Relaxed crystal structures

EuCuF4 (I4/mcm), relaxed in r2SCAN:
{"group": "I4/mcm", "cell": {"a": 5.579, "c": 10.646}, "sites": [["Eu", "4a", 0, 0, 0.25], ["Cu", "4d", 0, 0.5, 0], ["F", "16l", 0.1807, 0.6807, 0.1304]]}

PdCuZn2 (Fm-3m), relaxed in r2SCAN:
{"group": "Fm-3m", "cell": {"a": 5.97}, "sites": [["Cu", "4a", 0, 0, 0], ["Pd", "4b", 0.5, 0.5, 0.5], ["Zn", "8c", 0.25, 0.25, 0.25]]}

NiPd4Cu3 (Im-3m), no spin, relaxed in r2SCAN:
{"group": "Im-3m", "cell": {"a": 5.939}, "sites": [["Ni", "2a", 0, 0, 0], ["Cu", "6b", 0, 0.5, 0.5], ["Pd", "8c", 0.25, 0.25, 0.25]]}

Cu3AgZn4 (Im-3m), relaxed in r2SCAN:
{"group": "Im-3m", "cell": {"a": 5.967}, "sites": [["Ag", "2a", 0, 0, 0], ["Cu", "6b", 0, 0.5, 0.5], ["Zn", "8c", 0.25, 0.25, 0.25]]}

Cu3AuZn4 (Im-3m), relaxed in r2SCAN:
{"group": "Im-3m", "cell": {"a": 5.984}, "sites": [["Au", "2a", 0, 0, 0], ["Cu", "6b", 0, 0.5, 0.5], ["Zn", "8c", 0.25, 0.25, 0.25]]}

Ti4Co3Cu (Im-3m), relaxed in r2SCAN:
{"group": "Im-3m", "cell": {"a": 6.021}, "sites": [["Cu", "2a", 0, 0, 0], ["Co", "6b", 0, 0.5, 0.5], ["Ti", "8c", 0.25, 0.25, 0.25]]}

Cu2TiGa (Fm-3m), relaxed in r2SCAN:
{"group": "Fm-3m", "cell": {"a": 5.963}, "sites": [["Ti", "4a", 0, 0, 0], ["Ga", "4b", 0.5, 0.5, 0.5], ["Cu", "8c", 0.25, 0.25, 0.25]]}

Cu2TiGa (Fm-3m), relaxed in r2SCANh:
{"group": "Fm-3m", "cell": {"a": 5.957}, "sites": [["Ti", "4a", 0, 0, 0], ["Ga", "4b", 0.5, 0.5, 0.5], ["Cu", "8c", 0.25, 0.25, 0.25]]}
